Relaxed structures from a DFT study of these cases:
- MoCl5 adsorbed on a full inhibitor layer of 3-hexyne (bound by hexyne + H* → C6H11*; 2.7 per nm²) on amorphous MoO3 with 4.1 OH per nm² (a model of molybdenum's native oxide)
- the reaction MoCl5 → MoCl4* + Cl* at a full inhibitor layer of 3-hexyne (bound by hexyne + H* → C6H11*; 2.7 per nm²) on amorphous MoO3 with 4.1 OH per nm² (a model of molybdenum's native oxide)
- the reaction O-H* + MoCl5 → O-MoCl4* + HCl at a full inhibitor layer of 3-hexyne (bound by hexyne + H* → C6H11*; 2.7 per nm²) on amorphous MoO3 with 4.1 OH per nm² (a model of molybdenum's native oxide)
- the reaction O-[C6H11]* + MoCl5 → O-MoCl4* + [C6H11]Cl at a full inhibitor layer of 3-hexyne (bound by hexyne + H* → C6H11*; 2.7 per nm²) on amorphous MoO3 with 4.1 OH per nm² (a model of molybdenum's native oxide)
- MoCl5 adsorbed on a full inhibitor layer of 3-hexyne (bound by hexyne + H* → C6H11*; 2.7 per nm²), less one molecule per cell, on amorphous MoO3 with 4.1 OH per nm² (a model of molybdenum's native oxide)
- the reaction MoCl5 → MoCl4* + Cl* at a full inhibitor layer of 3-hexyne (bound by hexyne + H* → C6H11*; 2.7 per nm²), less one molecule per cell, on amorphous MoO3 with 4.1 OH per nm² (a model of molybdenum's native oxide)
- the reaction O-H* + MoCl5 → O-MoCl4* + HCl at a full inhibitor layer of 3-hexyne (bound by hexyne + H* → C6H11*; 2.7 per nm²), less one molecule per cell, on amorphous MoO3 with 4.1 OH per nm² (a model of molybdenum's native oxide)
- the reaction O-[C6H11]* + MoCl5 → O-MoCl4* + [C6H11]Cl at a full inhibitor layer of 3-hexyne (bound by hexyne + H* → C6H11*; 2.7 per nm²), less one molecule per cell, on amorphous MoO3 with 4.1 OH per nm² (a model of molybdenum's native oxide)

They can include metastable forms and reference structures, such as a clean host or a free molecule. Learned potentials proposed many of the starting structures, and made any amorphous part.

A slab (C24Cl5H46Mo25O75, net moment 1 μB), relaxed in r2SCAN+rVV10 with the first 43 atoms held:
175
Lattice="13 0 0 -6.5 11.2583 0 0 0 32.5" pbc="T T F"
O -2.151 4.494 6
O -0.95 9.185 7.229
O 8.567 1.091 7.396
Mo -2.117 4.834 7.626
O -1.539 6.527 7.747
O 6.435 5.624 7.984
O 9.152 5.327 8.115
O -0.499 4.087 8.322
O 10.257 3.019 8.43
O 5.813 8.746 8.506
O 2.169 2.164 8.592
O 3.189 4.625 8.637
Mo -1.074 8.255 8.609
O 0.763 7.199 8.722
Mo 8.963 1.84 8.828
O 2.924 8.847 8.979
O 7.749 3.328 9.081
Mo 7.602 5.463 9.164
O -2.623 8.65 9.317
O 4.824 2.537 9.488
Mo 2.947 3.269 9.6
O 0.022 9.267 9.84
O 9.829 0.616 9.915
O -0.38 1.605 9.937
O 7.693 7.056 9.885
Mo 1.635 8.255 9.87
Mo -0.291 3.282 9.985
O -5.095 9.765 10.029
O 7.378 1.193 10.089
Mo 6.277 8.704 10.109
O -2.503 11.09 10.23
Mo 6.331 2.698 10.397
O 1.331 3.843 10.587
O 6.424 4.612 10.554
O -1.199 6.78 10.633
O 5.244 7.024 10.683
O 5.21 9.742 10.908
Mo -3.538 9.984 10.949
O 9.081 5.018 10.977
O -1.529 3.874 11.064
O 2.178 7.141 11.236
O 3.85 4.557 11.278
O 2.118 9.838 11.312
O 3 2.06 11.475
Mo 9.032 0.256 11.627
O 9.042 2.449 11.7
Mo 4.888 5.772 11.887
O -2.66 8.63 12.044
O 5.997 2.45 12.058
Mo 9.635 4.035 12.304
Mo -1.488 7.246 12.25
O -4.119 10.879 12.344
O 7.257 8.264 12.384
O 10.336 0.199 12.665
O 0.167 7.79 12.759
O 7.563 0.507 12.89
O 6.082 5.038 13.037
O -2.165 5.804 12.974
Mo 2.741 1.654 13.148
O 3.939 6.722 13.076
O 0.861 1.938 13.173
Mo 2.014 7.304 13.217
O 4.586 0.734 13.399
O 11.089 3.092 13.406
O 8.548 4.388 13.618
Mo 6.231 1.148 13.937
O 3.303 3.028 13.942
Mo 7.203 8.358 14.117
O 1.601 5.99 14.183
O 2.35 8.663 14.198
Mo -0.522 2.445 14.328
O 6.487 2.811 14.647
O 5.968 9.541 14.59
O 6.88 6.714 14.767
O -1.549 7.93 14.798
O -4.229 8.783 14.828
Mo 6.561 4.739 14.884
O 2.447 0.566 14.978
H 3.029 9.953 14.995
O 6.362 0.148 15.309
O 12.089 1.046 15.298
O 0.11 3.635 15.337
O 3.518 10.7 15.419
O 5.079 4.909 15.617
H -1.585 10.449 15.718
O 10.122 3.486 15.885
O -3.281 6.26 16.089
Mo -2.545 7.935 16.182
O -2.304 10.016 16.222
O 7.676 4.664 16.338
H 2.809 5.506 16.296
Mo 5.117 10.424 16.307
H 2.446 8.068 16.426
Mo -4.132 10.882 16.484
H 2.496 3.087 16.618
O -5.91 10.632 16.68
H 0.715 9.779 16.804
H 7.627 6.937 16.925
O 4.841 8.869 16.864
Mo 9.481 4.534 17.014
H 0.999 7.338 17.063
H 1.348 5.218 17.178
C 2.441 5.144 17.262
C 1.821 8.015 17.324
H 5.988 2.373 17.368
O -3.998 8.972 17.439
H 3.922 3.585 17.529
C 2.838 3.694 17.457
H 8.118 1.085 17.626
O -1.522 7.571 17.567
O 2.766 0.696 17.713
H 5.363 6.55 17.712
C 1.274 9.387 17.653
O 11.305 0.15 17.838
H 5.63 0.684 17.755
C 7.263 7.438 17.809
H 2.084 10.085 17.867
H 0.324 1.683 18.012
Cl -1.268 4.549 18.004
C 6.075 1.603 18.137
C 7.924 8.532 18.198
O 8.857 3.34 18.289
H 2.403 3.285 18.371
C 2.917 6.035 18.36
C 2.623 7.338 18.385
C 7.54 1.361 18.512
C 6.086 6.838 18.482
H 0.61 9.353 18.52
H 6.724 4.773 18.683
O -3.44 6.024 18.655
C 11.648 0.857 18.944
C -0.252 1.631 18.931
H 5.493 1.926 19.003
C 8.151 2.582 19.127
H 5.579 7.581 19.093
H 7.603 0.526 19.211
H 3.477 5.597 19.179
H 6.701 9.956 19.192
C 6.411 5.599 19.32
Mo -1.978 6.606 19.427
C -5.383 9.39 19.395
H -4.588 10.133 19.48
H 9.793 0.219 19.718
Cl 3.155 8.306 19.737
H 0.531 3.388 19.804
H 5.529 5.272 19.874
H 2.306 1.607 19.973
H 7.21 5.8 20.035
Cl 0.247 6.422 19.964
C 10.718 0.65 20.106
C 0.27 2.371 20.115
Cl -2.218 8.698 20.297
C 8.042 2.975 20.419
H 10.465 1.629 20.524
C 1.519 1.716 20.721
H 8.537 3.902 20.697
C 7.466 8.653 20.73
H 6.51 8.138 20.812
H 5.038 10.026 20.813
H -0.503 2.476 20.88
H 8.257 7.92 20.879
H 1.295 0.72 21.108
H 6.982 1.259 21.127
C 4.774 11.007 21.207
H 5.403 3.198 21.316
Cl -2.532 5.555 21.428
C 7.341 2.224 21.487
H 1.901 2.324 21.543
H 7.524 9.372 21.55
H 12.164 0.181 21.662
H 4.026 10.863 21.99
C 6.172 3.032 22.072
H 8.056 2.023 22.295
H 6.51 4.006 22.428
H 5.724 2.496 22.908

A slab (C18Cl4H35Mo25O75, net moment 1 μB), relaxed in r2SCAN+rVV10 with the first 43 atoms held:
157
Lattice="13 0 0 -6.5 11.2583 0 0 0 32.5" pbc="T T F"
O -2.151 4.494 6
O -0.95 9.185 7.229
O 8.567 1.091 7.396
Mo -2.117 4.834 7.626
O -1.539 6.527 7.747
O 6.435 5.624 7.984
O 9.152 5.327 8.115
O -0.499 4.087 8.322
O 10.257 3.019 8.43
O 5.813 8.746 8.506
O 2.169 2.164 8.592
O 3.189 4.625 8.637
Mo -1.074 8.255 8.609
O 0.763 7.199 8.722
Mo 8.963 1.84 8.828
O 2.924 8.847 8.979
O 7.749 3.328 9.081
Mo 7.602 5.463 9.164
O -2.623 8.65 9.317
O 4.824 2.537 9.488
Mo 2.947 3.269 9.6
O 0.022 9.267 9.84
O 9.829 0.616 9.915
O -0.38 1.605 9.937
O 7.693 7.056 9.885
Mo 1.635 8.255 9.87
Mo -0.291 3.282 9.985
O -5.095 9.765 10.029
O 7.378 1.193 10.089
Mo 6.277 8.704 10.109
O -2.503 11.09 10.23
Mo 6.331 2.698 10.397
O 1.331 3.843 10.587
O 6.424 4.612 10.554
O -1.199 6.78 10.633
O 5.244 7.024 10.683
O 5.21 9.742 10.908
Mo -3.538 9.984 10.949
O 9.081 5.018 10.977
O -1.529 3.874 11.064
O 2.178 7.141 11.236
O 3.85 4.557 11.278
O 2.118 9.838 11.312
O 3.003 2.058 11.458
Mo 9.013 0.258 11.619
O 9.039 2.458 11.717
Mo 4.905 5.757 11.884
O -2.676 8.622 12.002
O 5.993 2.458 12.062
Mo 9.64 4.045 12.307
Mo -1.492 7.249 12.25
O 7.256 8.234 12.315
O -4.109 10.882 12.349
O 10.322 0.218 12.65
O 0.179 7.73 12.761
O 7.525 0.502 12.872
O 0.784 1.912 13.03
O -2.174 5.809 12.972
Mo 2.681 1.672 13.127
O 6.082 5.039 13.075
O 3.933 6.68 13.079
Mo 1.968 7.066 13.222
O 4.553 0.814 13.489
O 11.078 3.141 13.458
O 8.558 4.41 13.628
O 3.191 3.065 13.917
O 1.501 5.581 13.852
Mo 6.233 1.173 13.95
Mo 7.17 8.364 14.041
Mo -0.574 2.279 14.258
O -1.695 8.127 14.515
O 2.197 8.189 14.495
O 5.847 9.46 14.456
O 6.574 2.827 14.671
O 6.938 6.733 14.743
O -4.313 8.932 14.759
O 2.217 0.645 14.919
Mo 6.647 4.749 14.912
H 2.816 9.591 14.995
O 11.867 0.823 15.053
O 6.383 0.169 15.317
O 3.303 10.418 15.263
O 0.116 3.256 15.439
O 5.173 4.894 15.672
H -1.697 10.723 15.657
O 10.121 3.634 15.996
Mo -2.556 8.222 15.984
O -3.296 6.52 16.062
O -2.443 10.256 16.086
Mo 4.913 10.27 16.148
O 7.78 4.788 16.344
Mo -4.358 10.976 16.441
O -6.109 10.617 16.613
O 4.777 8.704 16.724
Mo 9.644 4.848 17.03
H 7.425 7.115 16.988
H 8.264 1.955 17.098
O -1.36 7.94 17.221
H 5.853 1.245 17.369
O -4.027 9.091 17.354
H 6.019 2.995 17.593
Cl -0.959 4.935 17.6
O 2.476 0.824 17.657
O 4.511 11.252 17.651
H -0.413 1.923 17.853
C 7.253 7.583 17.949
C 6.284 2.02 18.002
C 7.806 1.837 18.083
H 5.296 6.828 18.134
C -4.979 8.629 18.264
H 8.03 0.817 18.404
O 9.08 3.861 18.493
H 6.723 4.925 18.737
O -2.945 6.391 18.662
C 11.286 0.624 18.821
C -0.843 1.645 18.813
C 6.154 7.011 18.786
Cl 0.951 7.087 18.864
H 5.824 1.939 18.987
C 8.415 2.827 19.035
H 1.254 3.406 19.003
Mo -1.359 6.982 19.102
H 4.044 9.26 19.342
C 6.523 5.699 19.477
H 5.822 7.741 19.522
C -5.03 9.466 19.516
H 7.073 10.096 19.48
H -4.184 10.153 19.479
H 9.444 0.241 19.761
C 1.05 2.862 19.928
C 10.504 0.079 19.976
H 1.71 1.994 19.95
C -0.416 2.441 19.998
H -1.035 3.347 20.05
H 5.701 5.35 20.105
H 7.416 5.809 20.096
Cl -1.606 9.027 20.097
C 4.221 9.85 20.242
C 8.301 2.829 20.382
H 7.26 0.972 20.573
H 5.238 9.658 20.587
H 1.297 3.517 20.765
H -4.153 7.982 20.839
C -4.976 8.695 20.836
H 10.73 0.672 20.863
H -0.607 1.894 20.925
H 8.767 3.658 20.909
H 7.106 8.146 21.04
H 3.532 9.497 21.01
Cl -1.24 5.86 21.114
C 7.602 1.802 21.193
H 5.67 2.801 21.269
H -4.814 9.393 21.66
H 8.308 1.386 21.922
C 6.418 2.409 21.959
H 5.947 1.652 22.586
H 6.747 3.229 22.599

A molecule (C6ClH11), relaxed in r2SCAN+rVV10:
18
C6ClH11
H 1.881 -0.81 0.929
C -0.471 2.583 -0.589
C -0.775 1.367 0.287
C 0.455 0.69 0.796
C 0.972 -0.482 0.434
C 0.401 -1.422 -0.579
C -0.059 -2.736 0.056
H 0.099 2.289 -1.471
H 0.113 3.32 -0.039
H -1.396 3.057 -0.92
H -1.367 0.642 -0.274
H -1.38 1.675 1.144
H -0.425 -0.961 -1.123
H 1.174 -1.639 -1.324
H -0.867 -2.559 0.768
H 0.759 -3.216 0.595
H -0.417 -3.433 -0.703
Cl 1.301 1.635 2.014

A slab (C18Cl5H36Mo25O75, net moment 1 μB), relaxed in r2SCAN+rVV10 with the first 43 atoms held:
159
Lattice="13 0 0 -6.5 11.2583 0 0 0 32.5" pbc="T T F"
O -2.151 4.494 6
O -0.95 9.185 7.229
O 8.567 1.091 7.396
Mo -2.117 4.834 7.626
O -1.539 6.527 7.747
O 6.435 5.624 7.984
O 9.152 5.327 8.115
O -0.499 4.087 8.322
O 10.257 3.019 8.43
O 5.813 8.746 8.506
O 2.169 2.164 8.592
O 3.189 4.625 8.637
Mo -1.074 8.255 8.609
O 0.763 7.199 8.722
Mo 8.963 1.84 8.828
O 2.924 8.847 8.979
O 7.749 3.328 9.081
Mo 7.602 5.463 9.164
O -2.623 8.65 9.317
O 4.824 2.537 9.488
Mo 2.947 3.269 9.6
O 0.022 9.267 9.84
O 9.829 0.616 9.915
O -0.38 1.605 9.937
O 7.693 7.056 9.885
Mo 1.635 8.255 9.87
Mo -0.291 3.282 9.985
O -5.095 9.765 10.029
O 7.378 1.193 10.089
Mo 6.277 8.704 10.109
O -2.503 11.09 10.23
Mo 6.331 2.698 10.397
O 1.331 3.843 10.587
O 6.424 4.612 10.554
O -1.199 6.78 10.633
O 5.244 7.024 10.683
O 5.21 9.742 10.908
Mo -3.538 9.984 10.949
O 9.081 5.018 10.977
O -1.529 3.874 11.064
O 2.178 7.141 11.236
O 3.85 4.557 11.278
O 2.118 9.838 11.312
O 3.049 2.065 11.477
Mo 9.009 0.256 11.623
O 9.073 2.452 11.713
Mo 4.905 5.76 11.886
O -2.708 8.591 11.982
O 5.982 2.443 12.052
Mo 9.676 4.039 12.28
Mo -1.505 7.235 12.257
O 7.23 8.35 12.387
O -4.091 10.89 12.355
O 10.323 0.207 12.646
O 0.16 7.732 12.779
O 7.531 0.5 12.869
O -2.141 5.758 12.947
O 6.134 5.097 13.03
Mo 2.785 1.675 13.149
O 0.871 1.985 13.055
O 3.916 6.67 13.088
Mo 1.963 7.07 13.212
O 11.142 3.128 13.477
O 4.559 0.759 13.558
O 8.614 4.399 13.617
O 3.287 3.075 13.932
O 1.486 5.596 13.865
Mo 6.261 1.14 14.002
Mo 7.163 8.403 14.117
Mo -0.512 2.265 14.248
O -1.889 8.031 14.456
O 2.201 8.213 14.472
O 6.547 2.842 14.615
O 5.737 9.304 14.622
O 7.118 6.732 14.696
O 11.973 0.714 14.857
Mo 6.735 4.733 14.869
O -4.372 9.126 14.898
O 2.207 0.706 15.004
H 2.808 9.596 14.954
O 3.269 10.435 15.243
O 6.532 0.206 15.369
O 0.102 3.181 15.551
O 5.287 5.01 15.652
Mo -2.659 8.196 15.977
H -0.718 4.513 16.12
O -2.465 10.258 16.108
O 10.019 2.986 16.213
O 7.914 4.664 16.203
O -3.465 6.64 16.182
Mo 4.84 10.413 16.175
H 2.984 6.267 16.304
O -1.372 5.181 16.434
Mo -4.368 10.934 16.442
H 1.103 8.126 16.594
O -6.115 10.686 16.627
Mo 9.879 4.59 16.75
H -1.84 10.531 16.831
H 1.855 5.125 17.041
H 7.604 6.856 17.046
O 4.67 8.981 17.036
O -1.296 7.977 17.144
Cl 4.747 2.558 17.166
C 2.637 5.857 17.254
O 10.98 0.406 17.434
C 0.941 7.623 17.543
O -4.143 9.08 17.461
H 3.473 5.334 17.72
O 2.635 0.681 17.795
H 5.25 6.654 17.775
C 7.193 7.428 17.861
C -0.328 7.505 17.968
C 2.118 6.973 18.173
C 7.768 8.597 18.172
H 8.798 1.469 18.341
H -0.116 1.761 18.315
H 2.919 7.708 18.312
O 9.718 4.537 18.432
C 10.886 1.226 18.515
H 6.685 4.768 18.535
C 6.008 6.835 18.543
Cl -0.928 10.983 18.561
C -1.023 1.904 18.897
H 2.671 10.316 18.913
H -1.001 5.794 19.011
C 9.52 1.197 19.119
Mo 4.075 1.53 19.083
H -2.96 7.292 19.125
C 6.308 5.512 19.242
H 1.871 6.562 19.154
C -0.829 6.855 19.222
H 5.561 7.541 19.246
H 6.218 9.636 19.195
H -5.242 10.458 19.218
C 7.295 9.475 19.301
Cl 2.604 3.23 19.592
H 5.401 5.111 19.696
C 2.665 11.082 19.692
C -2.107 7.471 19.78
H 9.462 1.966 19.889
H -0.291 3.631 19.856
H -2.002 8.55 19.918
H 7.062 5.629 20.023
H -0.032 6.906 19.965
C -0.934 2.78 20.1
H 1.664 11.103 20.125
Cl 5.704 2.39 20.404
H 11.087 3.187 20.357
H 3.375 10.787 20.468
Cl 3.182 0.185 20.693
H -2.342 7.018 20.743
C 7.592 8.889 20.682
H 7.088 7.933 20.824
H -4.339 8.727 20.816
H 0.638 1.613 21.05
C -0.337 2.036 21.3
H 7.254 9.573 21.464
H 12.009 1.217 21.608
H -0.205 2.71 22.148

A slab (C18Cl5H36Mo25O75, net moment 1 μB), relaxed in r2SCAN+rVV10 with the first 43 atoms held:
159
Lattice="13 0 0 -6.5 11.2583 0 0 0 32.5" pbc="T T F"
O -2.151 4.494 6
O -0.95 9.185 7.229
O 8.567 1.091 7.396
Mo -2.117 4.834 7.626
O -1.539 6.527 7.747
O 6.435 5.624 7.984
O 9.152 5.327 8.115
O -0.499 4.087 8.322
O 10.257 3.019 8.43
O 5.813 8.746 8.506
O 2.169 2.164 8.592
O 3.189 4.625 8.637
Mo -1.074 8.255 8.609
O 0.763 7.199 8.722
Mo 8.963 1.84 8.828
O 2.924 8.847 8.979
O 7.749 3.328 9.081
Mo 7.602 5.463 9.164
O -2.623 8.65 9.317
O 4.824 2.537 9.488
Mo 2.947 3.269 9.6
O 0.022 9.267 9.84
O 9.829 0.616 9.915
O -0.38 1.605 9.937
O 7.693 7.056 9.885
Mo 1.635 8.255 9.87
Mo -0.291 3.282 9.985
O -5.095 9.765 10.029
O 7.378 1.193 10.089
Mo 6.277 8.704 10.109
O -2.503 11.09 10.23
Mo 6.331 2.698 10.397
O 1.331 3.843 10.587
O 6.424 4.612 10.554
O -1.199 6.78 10.633
O 5.244 7.024 10.683
O 5.21 9.742 10.908
Mo -3.538 9.984 10.949
O 9.081 5.018 10.977
O -1.529 3.874 11.064
O 2.178 7.141 11.236
O 3.85 4.557 11.278
O 2.118 9.838 11.312
O 3.038 2.053 11.459
Mo 8.996 0.257 11.624
O 9.061 2.457 11.711
Mo 4.908 5.761 11.887
O -2.716 8.585 11.975
O 5.978 2.453 12.053
Mo 9.684 4.037 12.274
Mo -1.503 7.237 12.257
O 7.232 8.358 12.38
O -4.086 10.886 12.359
O 10.301 0.213 12.658
O 0.165 7.739 12.767
O 7.51 0.505 12.866
O -2.126 5.755 12.946
O 0.841 1.934 13.037
O 6.152 5.124 13.035
Mo 2.76 1.68 13.132
O 3.912 6.661 13.088
Mo 1.958 7.066 13.208
O 11.137 3.092 13.463
O 4.545 0.81 13.582
O 8.645 4.412 13.628
O 3.213 3.11 13.886
O 1.471 5.597 13.865
Mo 6.258 1.171 14.009
Mo 7.184 8.42 14.111
Mo -0.528 2.224 14.25
O -1.866 8.055 14.434
O 2.196 8.216 14.461
O 6.583 2.871 14.612
O 5.736 9.271 14.633
O 7.181 6.752 14.705
O 11.963 0.686 14.903
Mo 6.776 4.761 14.869
O -4.359 9.169 14.881
O 2.166 0.712 15.008
H 2.82 9.545 14.965
O 3.276 10.375 15.297
O 6.536 0.242 15.378
O 0.108 3.168 15.519
O 5.334 5.048 15.653
H -0.697 4.582 15.962
Mo -2.588 8.244 15.979
O -2.446 10.323 16.072
O 10.088 3.01 16.183
O 7.959 4.701 16.21
O -1.368 5.262 16.203
O -3.446 6.733 16.216
Mo 4.846 10.369 16.226
H 3.345 6.747 16.333
Mo -4.399 10.913 16.42
H 1.209 8.32 16.636
O 6.875 10.6 16.634
Cl 4.286 2.598 16.719
Mo 9.926 4.63 16.665
H 2.255 5.428 16.782
H -1.855 10.637 16.798
H 7.413 7.024 17.15
O -1.202 8.045 17.123
O 4.72 8.932 17.092
C 2.94 6.183 17.173
O -4.038 9.103 17.424
O 10.963 0.372 17.469
C 1.048 7.742 17.542
H 3.768 5.666 17.659
O 2.499 0.675 17.801
C -0.222 7.546 17.928
C 7.356 7.49 18.124
H 8.612 1.212 18.171
C 2.24 7.115 18.17
O 9.879 4.614 18.354
C -4.901 8.576 18.369
C 10.69 1.183 18.529
H -0.382 1.943 18.452
H 2.955 7.889 18.471
Cl 5.36 0.132 18.651
H 5.712 6.269 18.675
Mo 3.762 1.915 18.84
H -1.007 5.789 18.8
H 2.687 10.119 18.82
C 9.287 1.021 19.013
C 11.669 1.979 18.981
Cl 2.027 3.43 19.038
H 1.969 6.556 19.066
C -0.72 6.795 19.122
C 6.501 6.84 19.168
H -2.793 7.431 19.195
H -5.967 11.156 19.185
H 7.73 5.075 19.512
H 5.976 9.82 19.631
C 2.519 10.885 19.579
Cl 5.308 3.32 19.711
C -4.904 9.315 19.675
H 9.086 1.789 19.761
H 0.113 6.683 19.816
C -1.902 7.457 19.821
H 6 7.596 19.778
H -3.952 9.839 19.779
C 6.935 10.297 19.847
H -0.952 3.822 19.924
H 1.484 10.802 19.909
C 7.312 5.907 20.078
H -1.684 8.497 20.074
C -1.399 2.857 20.182
H 3.175 10.673 20.426
H 10.567 3.061 20.461
H 8.149 6.437 20.537
H -4.942 8.577 20.479
H -2.137 6.918 20.739
Cl 3.111 0.951 20.815
H 6.686 5.504 20.875
H -6.091 10.675 20.869
H 0.404 2.062 21.107
C -0.635 2.265 21.371
H 11.909 1.327 21.694
H -0.641 2.959 22.213

A slab (C18H36Mo24O75), relaxed in r2SCAN+rVV10 with the first 43 atoms held:
153
Lattice="13 0 0 -6.5 11.2583 0 0 0 30" pbc="T T F"
O -2.151 4.494 6
O -0.95 9.185 7.229
O 8.567 1.091 7.396
Mo -2.117 4.834 7.626
O -1.539 6.527 7.747
O 6.435 5.624 7.984
O 9.152 5.327 8.115
O -0.499 4.087 8.322
O 10.257 3.019 8.43
O 5.813 8.746 8.506
O 2.169 2.164 8.592
O 3.189 4.625 8.637
Mo -1.074 8.255 8.609
O 0.763 7.199 8.722
Mo 8.963 1.84 8.828
O 2.924 8.847 8.979
O 7.749 3.328 9.081
Mo 7.602 5.463 9.164
O -2.623 8.65 9.317
O 4.824 2.537 9.488
Mo 2.947 3.269 9.6
O 0.022 9.267 9.84
O 9.829 0.616 9.915
O -0.38 1.605 9.937
O 7.693 7.056 9.885
Mo 1.635 8.255 9.87
Mo -0.291 3.282 9.985
O -5.095 9.765 10.029
O 7.378 1.193 10.089
Mo 6.277 8.704 10.109
O -2.503 11.09 10.23
Mo 6.331 2.698 10.397
O 1.331 3.843 10.587
O 6.424 4.612 10.554
O -1.199 6.78 10.633
O 5.244 7.024 10.683
O 5.21 9.742 10.908
Mo -3.538 9.984 10.949
O 9.081 5.018 10.977
O -1.529 3.874 11.064
O 2.178 7.141 11.236
O 3.85 4.557 11.278
O 2.118 9.838 11.312
O 3.013 2.058 11.448
Mo 9.019 0.255 11.625
O 9.062 2.453 11.717
Mo 4.91 5.756 11.884
O -2.685 8.609 12.006
O 5.99 2.452 12.057
Mo 9.66 4.044 12.293
Mo -1.498 7.239 12.256
O -4.109 10.889 12.341
O 7.226 8.27 12.36
O 10.324 0.203 12.659
O 0.168 7.733 12.778
O 7.537 0.502 12.875
O 0.811 1.958 13.032
O -2.156 5.774 12.952
Mo 2.721 1.691 13.127
O 6.107 5.07 13.057
O 3.923 6.671 13.082
Mo 1.973 7.073 13.209
O 4.554 0.805 13.486
O 11.098 3.122 13.486
O 8.598 4.411 13.627
O 3.231 3.099 13.891
O 1.485 5.601 13.865
Mo 6.24 1.168 13.956
Mo 7.166 8.371 14.092
Mo -0.547 2.27 14.258
O -1.797 8.045 14.536
O 2.212 8.21 14.472
O 6.541 2.827 14.629
O 5.807 9.391 14.576
O 6.983 6.73 14.767
O -4.331 8.996 14.804
O 2.243 0.692 14.903
Mo 6.671 4.748 14.91
O 11.941 0.78 14.989
H 2.895 9.559 15.03
O 6.389 0.183 15.333
O 3.367 10.373 15.353
O 0.113 3.255 15.486
O 5.217 4.907 15.71
H -1.669 10.735 15.666
H -0.781 4.593 15.897
Mo -2.634 8.203 16.019
O -1.466 5.266 16.121
O -3.564 6.707 16.147
O -2.424 10.28 16.09
O 7.865 4.679 16.232
H 2.471 5.168 16.198
H 0.812 7.268 16.186
Mo 4.969 10.319 16.249
O 9.977 3.023 16.259
Mo -4.3 11.03 16.436
O -6.052 10.661 16.616
Mo 9.852 4.664 16.679
O 4.848 8.823 17.007
C 2.373 5.156 17.284
C 0.839 7.127 17.261
H 7.453 7.154 17.31
O -1.347 7.901 17.265
O -3.987 9.194 17.413
H 1.563 4.468 17.53
O 11.067 0.224 17.599
O 2.508 0.91 17.633
H 2.927 7.215 17.563
H 0.043 1.764 17.72
H 3.301 4.764 17.701
C 2.089 6.56 17.834
C -0.271 7.43 17.951
H 5.864 5.36 18.129
C 7.404 7.668 18.264
C 11.158 1.287 18.443
C -0.733 2.038 18.428
O 9.849 4.724 18.371
C -4.844 8.759 18.423
H 9.087 1.605 18.589
H -0.349 4.098 18.649
H 2.045 6.538 18.926
C 6.292 5.583 19.108
H 7.248 5.061 19.184
H 5.494 7.577 19.194
C 9.924 1.428 19.273
C -0.44 3.213 19.294
C 6.473 7.088 19.285
H -5.247 10.634 19.325
H 1.695 2.812 19.401
C -0.493 7.336 19.428
H -2.756 10.296 19.42
H 3.039 10.561 19.496
H -1.557 7.157 19.6
C -4.82 9.665 19.614
H 0.039 6.461 19.808
H -0.509 9.483 19.761
H 10.013 2.319 19.894
H 5.618 5.18 19.866
H -1.268 3.424 19.972
C 9.646 0.188 20.124
C 0.865 3.032 20.074
H 1.054 8.722 20.051
C -0.024 8.593 20.163
C -3.42 9.882 20.18
H 6.831 7.301 20.295
H 7.514 9.257 20.375
H -2.992 8.94 20.529
H 1.11 3.935 20.637
H 8.724 0.312 20.693
H 10.461 0.007 20.827
H 0.781 2.203 20.78
H -3.444 10.579 21.018
H -0.255 8.532 21.228
